Relaxed structures from a DFT study of Zr on Al's site in Al7BN8 (Cm)

They can include metastable forms and reference structures, such as a clean host or a free molecule. Learned potentials proposed many of the starting structures, and made any amorphous part.

A periodic cell (Al41B6N48Zr, charge +1), relaxed in r2SCAN:
96
Lattice="9.7657 0 0.0055 4.8829 -9.1373 0.0027 -0.0177 0 -10.5579" pbc="T T T"
N 12.853 -6.101 -10.536
N 8.02 -3.018 -10.541
Al 9.892 -3.039 -10.538
N 5.393 -7.639 -9.634
Zr 7.469 -7.641 -9.623
N 10.273 -7.587 -9.629
Al 12.218 -7.583 -9.638
Al 2.488 -4.608 -9.639
N 5.487 -4.552 -9.638
N 10.379 -4.579 -9.625
Al 7.365 -4.476 -9.643
Al 2.485 -1.569 -9.647
N 5.499 -1.569 -9.625
Al 7.372 -1.555 -9.632
N 10.375 -1.487 -9.634
Al 4.95 -4.584 -7.855
Al 4.953 -1.522 -7.851
Al 4.901 -7.607 -7.821
Al 9.89 -7.626 -7.787
N 12.761 -7.498 -7.795
N 3.036 -4.703 -7.801
Al 9.836 -4.554 -7.85
N 7.919 -4.459 -7.804
N 7.923 -1.656 -7.797
Al 9.84 -1.533 -7.848
N 3.034 -1.399 -7.802
N 7.973 -7.754 -7.614
N 5.706 -9.133 -7.004
N 5.539 -6.099 -6.994
N 10.592 -6.076 -6.998
B 12.214 -6.083 -6.979
Al 2.497 -3.056 -6.981
N 5.707 -3.054 -7.017
B 7.332 -3.042 -6.988
N 10.425 -3.044 -6.993
N 5.55 -0.024 -6.978
Al 7.384 -0.023 -6.968
Al 7.377 -6.062 -6.916
B 2.455 -0.023 -6.924
N 12.748 -6.098 -5.398
N 7.863 -3.047 -5.409
N 2.976 -0.028 -5.364
Al 4.878 -6.096 -5.269
N 3.141 -3.058 -5.266
Al 5.013 -3.05 -5.26
Al 9.762 -3.047 -5.278
Al 4.88 -0.015 -5.263
N 8.025 -0.003 -5.252
N 8.023 -6.083 -5.215
Al 9.897 -6.087 -5.239
Al 0.13 -0.003 -5.247
Al 12.261 -7.653 -4.368
N 5.503 -7.591 -4.354
Al 7.38 -7.586 -4.356
N 10.378 -7.644 -4.359
N 5.495 -4.596 -4.361
Al 7.372 -4.585 -4.367
Al 2.5 -4.543 -4.375
N 10.388 -4.538 -4.359
Al 2.488 -1.586 -4.37
N 10.377 -1.555 -4.353
N 5.505 -1.51 -4.358
Al 7.383 -1.493 -4.369
Al 4.959 -7.624 -2.583
Al 9.84 -7.604 -2.586
Al 4.956 -4.551 -2.588
Al 9.842 -4.571 -2.592
Al 4.959 -1.547 -2.59
Al 9.84 -1.517 -2.58
N 12.809 -7.745 -2.521
N 7.921 -7.49 -2.509
N 7.921 -4.674 -2.543
N 3.044 -4.45 -2.53
N 3.041 -1.683 -2.544
N 7.928 -1.392 -2.523
B 7.342 -6.043 -1.773
Al 2.499 -0.043 -1.766
N 5.715 -0.002 -1.762
N 5.709 -6.082 -1.739
N 10.435 -6.088 -1.738
Al 12.271 -6.095 -1.72
B 2.459 -3.068 -1.734
N 5.549 -3.047 -1.714
Al 7.388 -3.033 -1.706
N 10.594 -3.048 -1.735
N 0.662 -0.001 -1.714
B 7.34 -0.003 -1.746
N 7.915 -5.959 -0.207
N 12.712 -9.133 -0.114
N 2.992 -3.083 -0.128
N 3.204 -0.15 -0.063
Al 4.972 -6.069 0.002
Al 9.818 -6.037 -0.029
Al 4.888 -3.053 -0.003
Al 5.09 -0.048 -0.008
Al 9.723 -0.022 -0.012

A periodic cell (Al41B6N48Zr, charge -1), relaxed in r2SCAN:
96
Lattice="9.7657 0 0.0055 4.8829 -9.1373 0.0027 -0.0177 0 -10.5579" pbc="T T T"
Al 9.735 -6.054 -10.532
N 12.866 -6.103 -10.535
Al 4.9 -3.074 -10.548
N 8.02 -3.069 -10.519
Al 9.888 -3.048 -10.534
Al 2.507 -1.55 -9.658
N 5.372 -7.637 -9.632
Zr 7.458 -7.576 -9.574
N 10.324 -7.617 -9.64
Al 12.235 -7.594 -9.632
Al 2.492 -4.614 -9.634
N 5.521 -4.57 -9.637
Al 7.453 -4.621 -9.572
N 10.395 -4.57 -9.631
N 5.511 -1.578 -9.625
Al 7.383 -1.585 -9.623
N 10.387 -1.494 -9.639
Al 4.99 -4.575 -7.856
Al 9.765 -4.597 -7.872
Al 4.944 -1.506 -7.851
Al 4.921 -7.613 -7.819
Al 9.802 -7.58 -7.821
N 12.783 -7.484 -7.783
N 3.059 -4.718 -7.8
N 7.925 -1.587 -7.795
Al 9.835 -1.551 -7.85
N 3.033 -1.466 -7.808
N 7.88 -4.245 -7.701
N 7.925 -7.925 -7.545
Al 7.467 -6.06 -7.104
N 10.418 -9.128 -6.987
Al 12.251 -9.122 -6.967
N 5.579 -6.101 -7.015
N 10.615 -6.079 -6.992
B 12.226 -6.09 -6.991
Al 2.491 -3.091 -6.989
N 10.418 -3.073 -6.999
N 5.686 -3.014 -7.001
B 7.339 -2.988 -6.973
N 0.803 -0.033 -6.997
B 2.452 -0.067 -6.928
N 12.772 -6.101 -5.394
N 7.862 -3.001 -5.373
Al 4.91 -6.096 -5.299
N 8.024 -6.081 -5.3
Al 9.892 -6.091 -5.257
N 3.128 -3.07 -5.259
Al 9.757 -3.057 -5.283
Al 5.001 -3.04 -5.262
N 2.971 -0.077 -5.339
Al 0.119 -0.02 -5.251
Al 4.87 -0.009 -5.274
N 12.895 -9.135 -5.238
N 5.505 -7.6 -4.377
Al 7.389 -7.594 -4.423
N 10.384 -7.64 -4.36
Al 12.263 -7.643 -4.364
Al 2.502 -4.558 -4.374
N 5.497 -4.592 -4.379
Al 7.378 -4.584 -4.427
N 10.392 -4.55 -4.357
Al 2.483 -1.601 -4.351
N 10.371 -1.566 -4.344
N 5.497 -1.501 -4.349
Al 7.376 -1.485 -4.345
Al 4.967 -7.631 -2.6
Al 9.837 -7.606 -2.585
N 7.924 -7.518 -2.585
N 7.919 -4.669 -2.611
Al 4.961 -4.56 -2.602
Al 9.834 -4.59 -2.587
Al 4.958 -1.551 -2.579
Al 9.842 -1.526 -2.57
N 12.816 -7.75 -2.521
N 3.046 -4.461 -2.53
N 3.041 -1.697 -2.53
N 7.93 -1.402 -2.503
N 5.69 -6.092 -1.775
B 7.351 -6.059 -1.814
Al 2.518 -0.03 -1.755
N 5.726 -0.01 -1.763
N 10.429 -6.098 -1.713
Al 12.265 -6.104 -1.707
B 2.469 -3.072 -1.724
N 5.555 -3.059 -1.717
Al 7.398 -3.073 -1.693
N 10.596 -3.058 -1.732
N 0.671 -0.003 -1.718
B 7.347 -0.018 -1.734
N 7.888 -5.978 -0.376
N 3.01 -3.09 -0.129
N 3.238 -0.133 -0.066
N 7.849 -0.017 -0.119
Al 4.989 -6.072 -0.006
Al 5.09 -0.051 -0.004
Al 9.742 -0.02 -0.006

A periodic cell (Al41B6N48Zr, charge -3), relaxed in r2SCAN:
96
Lattice="9.7657 0 0.0055 4.8829 -9.1373 0.0027 -0.0177 0 -10.5579" pbc="T T T"
Al 4.885 -3.065 -10.542
N 7.993 -3.065 -10.489
Al 9.86 -3.021 -10.521
Al 5.041 -0.047 -10.545
Al 12.231 -7.581 -9.692
Al 2.485 -4.591 -9.693
N 5.355 -7.616 -9.625
N 10.312 -7.601 -9.648
Zr 7.428 -7.533 -9.568
N 5.519 -4.564 -9.627
N 10.38 -4.553 -9.639
N 5.489 -1.57 -9.599
Al 7.363 -1.583 -9.582
Al 2.489 -1.516 -9.614
N 10.367 -1.471 -9.613
Al 7.453 -4.624 -9.547
N 12.765 -7.486 -7.855
N 3.047 -4.682 -7.872
Al 9.761 -4.574 -7.872
Al 4.9 -7.588 -7.809
Al 9.796 -7.573 -7.825
Al 4.973 -4.567 -7.848
N 7.914 -1.57 -7.754
Al 4.933 -1.496 -7.824
Al 9.823 -1.53 -7.824
N 3.022 -1.447 -7.765
N 7.88 -4.219 -7.678
N 7.923 -7.914 -7.544
B 12.226 -6.075 -7.063
Al 7.453 -6.042 -7.092
N 10.415 -9.112 -6.977
N 5.565 -6.084 -6.989
N 10.581 -6.063 -7.03
Al 2.493 -3.105 -6.962
N 10.416 -3.058 -6.988
N 5.677 -3.002 -6.983
N 0.791 -0.012 -6.983
Al 12.251 -9.074 -6.94
B 7.348 -2.963 -6.943
B 2.462 -0.056 -6.906
N 12.739 -6.084 -5.615
N 7.872 -2.973 -5.355
N 8.033 -6.067 -5.295
Al 9.916 -6.077 -5.259
Al 9.776 -3.052 -5.259
N 2.982 -0.071 -5.329
Al 4.99 -9.136 -5.229
Al 9.772 -9.121 -5.248
N 12.886 -9.071 -5.203
Al 4.842 -6.082 -5.243
N 3.12 -3.103 -5.223
Al 4.989 -3.031 -5.241
N 5.522 -7.599 -4.372
Al 7.394 -7.58 -4.405
N 10.402 -7.618 -4.354
N 5.515 -4.564 -4.375
Al 7.383 -4.57 -4.41
N 10.41 -4.543 -4.351
Al 12.333 -7.476 -4.268
Al 2.569 -4.693 -4.279
Al 2.484 -1.609 -4.329
N 5.492 -1.489 -4.334
N 10.368 -1.549 -4.33
Al 7.376 -1.444 -4.32
Al 4.866 -7.559 -2.614
Al 9.872 -7.603 -2.578
N 7.945 -7.49 -2.572
N 7.938 -4.67 -2.598
Al 4.864 -4.606 -2.615
Al 9.869 -4.564 -2.58
Al 4.936 -1.559 -2.561
Al 9.82 -1.491 -2.553
N 3.026 -1.606 -2.509
N 7.915 -1.461 -2.481
N 12.757 -7.957 -2.401
N 2.989 -4.228 -2.412
Al 12.341 -6.089 -1.909
B 7.371 -6.042 -1.807
N 5.531 -9.092 -1.711
Al 7.378 -9.107 -1.74
N 5.722 -6.081 -1.748
N 10.463 -6.084 -1.732
N 5.533 -3.082 -1.712
Al 7.377 -3.103 -1.68
B 2.464 -2.984 -1.688
N 10.561 -2.999 -1.702
B 7.338 -0.075 -1.696
N 5.689 -0.043 -1.73
N 7.919 -5.96 -0.369
N 12.871 -6.084 -0.053
N 2.998 -3.018 -0.078
N 7.833 -0.056 -0.069
Al 4.968 -6.054 -0.016
Al 9.785 -6.04 -0.011
N 3.206 -0.098 -0.033
Al 9.721 -0.001 -0.002

A periodic cell (Al41B6N48Zr, charge -2, atomic moments summing to 0.4 μB), relaxed in r2SCAN:
96
Lattice="9.7657 0 0.0055 4.8829 -9.1373 0.0027 -0.0177 0 -10.5579" pbc="T T T"
Al 9.748 -6.041 -10.548
Al 4.889 -3.06 -10.539
N 8.004 -3.059 -10.497
Al 9.872 -3.027 -10.523
Al 5.056 -0.041 -10.549
Al 12.231 -7.58 -9.66
Al 2.485 -4.594 -9.661
N 5.361 -7.619 -9.625
N 10.315 -7.601 -9.64
Zr 7.44 -7.546 -9.566
N 5.517 -4.559 -9.629
Al 7.45 -4.616 -9.555
N 10.383 -4.555 -9.631
N 5.497 -1.567 -9.605
Al 7.37 -1.576 -9.596
Al 2.495 -1.524 -9.628
N 10.374 -1.476 -9.62
Al 9.76 -4.578 -7.867
Al 4.907 -7.594 -7.811
Al 9.796 -7.569 -7.82
N 12.771 -7.478 -7.819
N 3.05 -4.691 -7.835
Al 4.977 -4.563 -7.85
N 7.915 -1.572 -7.767
Al 4.935 -1.493 -7.832
Al 9.825 -1.533 -7.831
N 3.023 -1.447 -7.778
N 7.876 -4.225 -7.685
N 7.921 -7.912 -7.54
Al 7.458 -6.043 -7.095
N 10.413 -9.112 -6.977
N 5.57 -6.085 -7.001
N 10.594 -6.064 -7.007
B 12.225 -6.074 -7.023
Al 2.488 -3.091 -6.971
N 10.413 -3.058 -6.988
N 5.677 -3.001 -6.987
B 7.34 -2.967 -6.952
N 0.791 -0.015 -6.984
Al 12.248 -9.089 -6.949
B 2.455 -0.055 -6.911
N 12.755 -6.085 -5.523
N 7.863 -2.979 -5.358
Al 9.76 -9.125 -5.255
Al 4.877 -6.081 -5.274
N 8.022 -6.066 -5.293
Al 9.898 -6.076 -5.254
Al 9.763 -3.046 -5.266
N 2.973 -0.066 -5.329
N 12.883 -9.091 -5.213
N 3.116 -3.083 -5.233
Al 4.988 -3.027 -5.247
Al 0.106 -0.002 -5.236
N 5.505 -7.591 -4.368
Al 7.385 -7.58 -4.41
N 10.39 -7.62 -4.352
N 5.497 -4.571 -4.372
Al 7.375 -4.569 -4.414
Al 12.295 -7.548 -4.309
Al 2.531 -4.622 -4.32
N 10.397 -4.54 -4.349
Al 2.48 -1.598 -4.335
N 5.49 -1.488 -4.337
Al 7.372 -1.456 -4.327
N 10.365 -1.549 -4.332
Al 4.919 -7.595 -2.597
Al 9.849 -7.597 -2.577
N 7.929 -7.495 -2.575
N 7.923 -4.663 -2.601
Al 4.914 -4.566 -2.6
Al 9.846 -4.569 -2.579
Al 4.945 -1.545 -2.564
Al 9.828 -1.503 -2.556
N 3.018 -4.314 -2.454
N 3.031 -1.64 -2.514
N 7.92 -1.427 -2.487
N 12.787 -7.869 -2.443
N 5.697 -6.077 -1.758
Al 12.299 -6.089 -1.81
B 7.358 -6.041 -1.809
N 5.542 -9.112 -1.706
Al 7.388 -9.129 -1.74
N 10.443 -6.083 -1.72
N 5.544 -3.059 -1.708
Al 7.387 -3.079 -1.68
B 2.468 -3.022 -1.702
N 10.575 -3.021 -1.712
N 5.705 -0.018 -1.742
B 7.344 -0.037 -1.711
N 7.9 -5.961 -0.37
N 3.001 -3.043 -0.096
N 7.838 -0.031 -0.086
Al 4.973 -6.054 -0.006
N 12.871 -6.085 -0.018
N 3.22 -0.107 -0.043
Al 9.728 -0.005 0.003

A periodic cell (Al41B6N48Zr, atomic moments summing to 0.5 μB), relaxed in r2SCAN:
96
Lattice="9.7657 0 0.0055 4.8829 -9.1373 0.0027 -0.0177 0 -10.5579" pbc="T T T"
Al 4.882 -3.059 -10.553
N 12.855 -6.096 -10.535
N 8.018 -3.033 -10.532
Al 9.889 -3.038 -10.534
Al 2.499 -1.546 -9.65
N 5.38 -7.629 -9.628
Zr 7.464 -7.593 -9.59
N 10.299 -7.6 -9.632
Al 12.227 -7.584 -9.635
Al 2.483 -4.607 -9.636
N 5.504 -4.557 -9.637
N 10.376 -4.575 -9.625
Al 7.404 -4.538 -9.627
N 5.507 -1.571 -9.624
Al 7.378 -1.563 -9.627
N 10.382 -1.486 -9.635
Al 4.965 -4.58 -7.856
Al 9.812 -4.563 -7.854
Al 4.95 -1.518 -7.851
Al 4.906 -7.609 -7.82
Al 9.848 -7.615 -7.8
N 12.767 -7.492 -7.786
N 3.042 -4.71 -7.8
N 7.906 -4.365 -7.756
N 7.927 -1.629 -7.796
Al 9.841 -1.536 -7.847
N 3.037 -1.43 -7.801
N 7.952 -7.845 -7.558
N 5.556 -6.099 -7.003
Al 7.414 -6.073 -6.99
N 10.591 -6.078 -6.997
B 12.214 -6.087 -6.984
Al 2.497 -3.068 -6.984
N 10.424 -3.052 -6.991
N 5.7 -3.04 -7.011
B 7.339 -3.029 -6.987
N 0.812 -0.009 -6.998
N 5.545 -0.014 -6.98
Al 7.378 -0.009 -6.968
B 2.459 -0.032 -6.917
N 12.754 -6.099 -5.397
N 7.861 -3.026 -5.396
Al 4.89 -6.094 -5.282
N 3.133 -3.061 -5.26
Al 5.007 -3.044 -5.262
Al 9.758 -3.05 -5.277
N 2.971 -0.052 -5.343
Al 4.872 -0.012 -5.266
N 8.017 -6.079 -5.248
Al 9.889 -6.088 -5.245
Al 0.124 -0.01 -5.246
N 8.017 0 -5.245
N 5.5 -7.592 -4.363
Al 7.382 -7.59 -4.38
N 10.38 -7.641 -4.36
Al 12.26 -7.648 -4.365
N 5.492 -4.592 -4.369
Al 7.37 -4.58 -4.393
Al 2.499 -4.548 -4.373
N 10.388 -4.543 -4.358
Al 2.484 -1.592 -4.354
N 5.5 -1.505 -4.353
Al 7.379 -1.49 -4.358
N 10.371 -1.559 -4.346
Al 4.963 -7.623 -2.588
Al 9.836 -7.603 -2.585
N 7.917 -4.662 -2.58
Al 4.955 -4.551 -2.593
Al 9.835 -4.576 -2.589
Al 4.956 -1.545 -2.583
Al 9.841 -1.516 -2.571
N 12.812 -7.744 -2.521
N 7.922 -7.501 -2.546
N 3.042 -4.45 -2.528
N 3.039 -1.686 -2.531
N 7.928 -1.391 -2.514
N 5.694 -6.081 -1.756
B 7.346 -6.037 -1.786
Al 2.509 -0.029 -1.752
N 5.721 -0.003 -1.762
N 5.549 -9.135 -1.709
N 10.431 -6.09 -1.727
Al 12.266 -6.096 -1.714
B 2.462 -3.065 -1.727
N 10.593 -3.05 -1.731
N 5.549 -3.048 -1.713
Al 7.391 -3.045 -1.702
B 7.342 -0.006 -1.742
N 7.896 -5.955 -0.309
N 2.997 -3.081 -0.124
N 3.227 -0.129 -0.059
N 7.84 -0.001 -0.116
Al 4.976 -6.067 -0.001
Al 9.78 -6.046 -0.007
Al 5.088 -0.046 -0.005
Al 9.734 -0.012 -0.003

A periodic cell (Al41B6N48Zr, charge -4, atomic moments summing to 0.5 μB), relaxed in r2SCAN:
96
Lattice="9.7657 0 0.0055 4.8829 -9.1373 0.0027 -0.0177 0 -10.5579" pbc="T T T"
Al 4.989 -6.082 -10.542
Al 4.872 -3.058 -10.547
N 7.981 -3.097 -10.48
Al 9.851 -3.038 -10.519
N 10.325 -7.624 -9.664
Al 12.251 -7.6 -9.7
Al 2.516 -4.599 -9.697
N 5.4 -7.638 -9.629
N 5.481 -4.543 -9.631
N 10.421 -4.549 -9.643
N 5.494 -1.572 -9.602
Al 7.368 -1.598 -9.589
Al 2.475 -1.508 -9.632
N 10.358 -1.489 -9.621
Zr 7.57 -7.477 -9.534
Al 7.411 -4.678 -9.53
N 12.787 -7.486 -7.858
N 3.058 -4.691 -7.867
Al 9.729 -4.618 -7.899
Al 4.942 -7.579 -7.838
Al 9.796 -7.545 -7.833
Al 4.978 -4.572 -7.845
N 7.915 -1.56 -7.757
N 3.019 -1.459 -7.777
Al 4.93 -1.488 -7.832
Al 9.825 -1.541 -7.832
N 7.861 -4.198 -7.678
N 7.939 -7.934 -7.532
B 12.237 -6.077 -7.056
Al 7.429 -6.044 -7.149
N 10.422 -9.104 -6.986
N 5.546 -6.08 -6.957
N 10.615 -6.065 -7.024
Al 2.484 -3.117 -6.975
N 10.407 -3.08 -7.004
N 5.668 -2.994 -6.981
B 7.341 -2.955 -6.95
N 0.794 -0.022 -6.982
Al 12.257 -9.064 -6.947
B 2.461 -0.059 -6.914
N 12.74 -6.09 -5.596
N 7.866 -2.97 -5.356
Al 9.77 -9.124 -5.262
N 8.028 -6.07 -5.328
Al 9.914 -6.08 -5.27
Al 9.77 -3.064 -5.276
N 2.98 -0.086 -5.324
N 12.884 -9.073 -5.203
Al 4.84 -6.088 -5.23
N 3.11 -3.114 -5.232
Al 4.98 -3.034 -5.243
Al 0.107 -0.003 -5.236
N 5.529 -7.607 -4.369
Al 7.401 -7.58 -4.421
N 10.4 -7.623 -4.36
N 5.515 -4.564 -4.37
Al 7.384 -4.578 -4.43
N 10.409 -4.548 -4.355
Al 12.33 -7.486 -4.266
Al 2.565 -4.694 -4.279
Al 2.477 -1.621 -4.337
N 10.36 -1.561 -4.34
N 5.49 -1.491 -4.34
Al 7.373 -1.446 -4.322
Al 4.872 -7.562 -2.608
Al 9.879 -7.608 -2.577
N 7.955 -7.499 -2.586
N 7.943 -4.67 -2.621
Al 4.867 -4.617 -2.608
Al 9.87 -4.577 -2.581
Al 4.932 -1.567 -2.567
Al 9.818 -1.498 -2.559
N 3.022 -1.614 -2.528
N 7.913 -1.477 -2.484
N 12.76 -7.968 -2.405
N 2.988 -4.232 -2.415
Al 12.353 -6.097 -1.902
B 7.386 -6.044 -1.806
N 5.528 -9.102 -1.722
Al 7.372 -9.113 -1.741
N 5.739 -6.085 -1.74
N 10.48 -6.091 -1.733
N 5.532 -3.086 -1.716
Al 7.377 -3.12 -1.675
B 2.461 -2.987 -1.691
N 10.554 -3.008 -1.706
N 5.691 -0.053 -1.735
B 7.341 -0.086 -1.696
N 7.963 -5.953 -0.395
N 12.89 -6.1 -0.058
N 2.994 -3.019 -0.09
N 3.187 -0.127 -0.061
N 7.849 -0.075 -0.08
Al 14.632 -9.133 0.007
Al 9.804 -6.031 0.003
Al 5.038 -0.061 0.003

A periodic cell (Al41B6N48Zr, charge +1), relaxed in r2SCAN:
96
Lattice="9.7657 0 0.0055 4.8829 -9.1373 0.0027 -0.0177 0 -10.5579" pbc="T T T"
Al 4.866 -3.036 -10.551
N 3.135 -0.017 -10.55
N 12.893 -6.096 -10.531
N 8.015 -3.038 -10.531
Al 9.89 -3.047 -10.528
Al 5.003 -0.009 -10.547
N 5.548 -7.635 -9.801
Al 7.434 -7.635 -9.707
Al 12.199 -7.583 -9.681
N 10.327 -7.586 -9.637
Al 2.487 -4.601 -9.65
N 10.376 -4.595 -9.632
N 5.487 -4.545 -9.632
Al 7.374 -4.528 -9.648
Al 7.366 -1.554 -9.648
Al 2.489 -1.489 -9.641
N 5.49 -1.544 -9.631
N 10.366 -1.484 -9.622
Al 9.803 -7.618 -7.852
Al 9.832 -4.569 -7.862
Al 4.945 -4.504 -7.858
Al 9.816 -1.614 -7.851
Al 4.95 -1.501 -7.859
N 7.841 -7.72 -7.806
Zr 5.014 -7.638 -7.845
N 12.692 -7.493 -7.809
N 3.031 -4.704 -7.799
N 7.923 -4.42 -7.805
N 7.911 -1.64 -7.798
N 3.045 -1.412 -7.789
N 10.386 -9.126 -6.984
N 10.559 -6.086 -7
B 12.175 -6.065 -6.981
Al 7.429 -6.035 -6.957
Al 2.496 -3.06 -6.971
N 10.426 -3.087 -6.981
N 5.71 -3.01 -7.007
B 7.333 -3.038 -6.986
Al 7.33 -0.027 -6.964
N 5.584 -5.944 -6.913
N 0.879 -0.178 -6.917
B 2.479 -0.099 -6.943
N 12.742 -6.092 -5.397
N 7.865 -3.046 -5.399
N 2.993 -0.018 -5.385
N 3.142 -3.053 -5.253
Al 9.764 -3.065 -5.268
Al 5.016 -3.033 -5.251
Al 4.882 -0.002 -5.257
N 8.018 -0.002 -5.258
N 8.028 -6.087 -5.236
Al 9.899 -6.093 -5.234
Al 4.87 -6.048 -5.214
Al 0.121 -0.049 -5.19
N 5.495 -7.591 -4.379
Al 7.384 -7.585 -4.368
Al 12.256 -7.648 -4.359
Al 7.382 -4.593 -4.354
Al 2.491 -4.533 -4.358
Al 2.499 -1.575 -4.352
Al 7.377 -1.497 -4.358
N 10.382 -7.642 -4.348
N 5.504 -4.563 -4.335
N 10.384 -4.549 -4.342
N 10.383 -1.586 -4.327
N 5.502 -1.494 -4.347
Al 4.963 -7.624 -2.588
Al 9.84 -7.603 -2.573
Al 9.845 -4.581 -2.569
Al 4.955 -4.534 -2.573
Al 4.962 -1.532 -2.571
Al 9.84 -1.536 -2.567
N 12.813 -7.741 -2.522
N 7.922 -7.488 -2.524
N 7.929 -4.688 -2.518
N 3.043 -4.442 -2.517
N 3.046 -1.66 -2.518
N 7.926 -1.397 -2.519
N 5.714 -6.076 -1.772
N 0.67 -0.011 -1.754
N 10.599 -9.133 -1.737
B 7.347 -6.078 -1.739
N 10.435 -6.093 -1.714
Al 12.272 -6.091 -1.705
N 10.597 -3.051 -1.72
B 2.46 -3.048 -1.713
N 5.55 -3.037 -1.701
Al 7.388 -3.043 -1.696
Al 2.51 -0.008 -1.716
B 7.339 -0.001 -1.732
N 12.749 -9.135 -0.118
N 7.878 -6.069 -0.138
N 2.987 -3.045 -0.111
Al 9.76 -0.03 -0.056
Al 5.019 -6.055 -0.039
Al 9.769 -6.076 -0.008

A periodic cell (Al41B6N48Zr, charge -1), relaxed in r2SCAN:
96
Lattice="9.7657 0 0.0055 4.8829 -9.1373 0.0027 -0.0177 0 -10.5579" pbc="T T T"
N 12.891 -6.109 -10.527
Al 4.875 -3.029 -10.548
N 8.011 -3.027 -10.533
Al 9.887 -3.046 -10.524
N 3.151 -0.016 -10.548
Al 9.683 -0.028 -10.548
N 5.582 -7.62 -9.83
Al 7.448 -7.632 -9.696
N 10.357 -7.59 -9.645
Al 12.261 -7.64 -9.613
Al 2.483 -4.604 -9.639
N 10.368 -4.594 -9.63
N 5.479 -4.541 -9.632
Al 7.367 -4.525 -9.643
Al 2.495 -1.489 -9.631
N 5.504 -1.54 -9.641
Al 7.4 -1.508 -9.613
N 10.388 -1.509 -9.633
Zr 4.978 -7.729 -7.907
Al 9.797 -4.522 -7.855
Al 4.993 -1.502 -7.856
Al 9.699 -1.492 -7.872
N 7.881 -7.73 -7.806
Al 9.861 -7.592 -7.848
N 3.002 -4.614 -7.801
Al 4.911 -4.54 -7.845
N 7.894 -4.482 -7.809
N 3.083 -1.389 -7.79
N 12.624 -7.259 -7.724
N 7.819 -1.834 -7.743
Al 12.341 -9.135 -7.128
N 10.457 -9.116 -7.013
Al 7.381 -6.076 -6.961
N 10.511 -6.018 -6.986
B 12.156 -6.001 -6.993
B 7.292 -3.091 -7.001
Al 2.461 -2.997 -6.983
N 5.66 -3.05 -6.998
N 10.384 -3.011 -7.003
N 5.538 -5.976 -6.908
N 0.955 -0.164 -6.885
B 2.508 -0.082 -6.948
N 12.724 -6.039 -5.36
N 7.847 -3.076 -5.382
N 3.037 -0.004 -5.371
Al 9.81 -9.129 -5.291
N 12.915 -9.13 -5.314
N 3.112 -3.032 -5.25
Al 4.988 -3.04 -5.256
Al 9.745 -3.042 -5.282
Al 4.852 -6.054 -5.229
N 8.004 -6.09 -5.23
Al 9.875 -6.068 -5.239
Al 0.131 -0.033 -5.207
N 5.498 -7.588 -4.36
Al 7.384 -7.589 -4.363
N 10.386 -7.623 -4.367
Al 12.265 -7.633 -4.408
Al 2.5 -1.549 -4.352
N 5.504 -1.494 -4.369
Al 7.381 -1.494 -4.415
N 5.483 -4.564 -4.325
Al 7.361 -4.596 -4.348
Al 2.475 -4.513 -4.346
N 10.365 -4.525 -4.338
N 10.384 -1.569 -4.323
N 12.806 -7.729 -2.565
Al 4.955 -7.629 -2.578
Al 9.839 -7.599 -2.593
Al 9.837 -4.572 -2.567
Al 4.946 -4.532 -2.569
Al 4.957 -1.528 -2.593
Al 9.831 -1.523 -2.566
N 7.917 -1.409 -2.57
N 7.921 -7.488 -2.519
N 7.923 -4.69 -2.511
N 3.033 -4.431 -2.503
N 3.043 -1.649 -2.517
N 10.573 -9.131 -1.772
N 5.709 -6.068 -1.768
B 7.328 -0.005 -1.767
B 7.349 -6.072 -1.731
N 10.433 -6.092 -1.722
Al 12.272 -6.105 -1.704
B 2.461 -3.048 -1.705
N 5.546 -3.029 -1.707
Al 7.387 -3.028 -1.702
N 10.591 -3.048 -1.718
N 0.65 -0.011 -1.72
Al 2.492 -0.005 -1.699
N 7.818 -0.007 -0.259
N 7.891 -6.065 -0.141
N 2.994 -3.047 -0.115
Al 5.017 -6.055 -0.032
Al 9.787 -6.083 -0.002
Al 5.044 -0.006 0.002
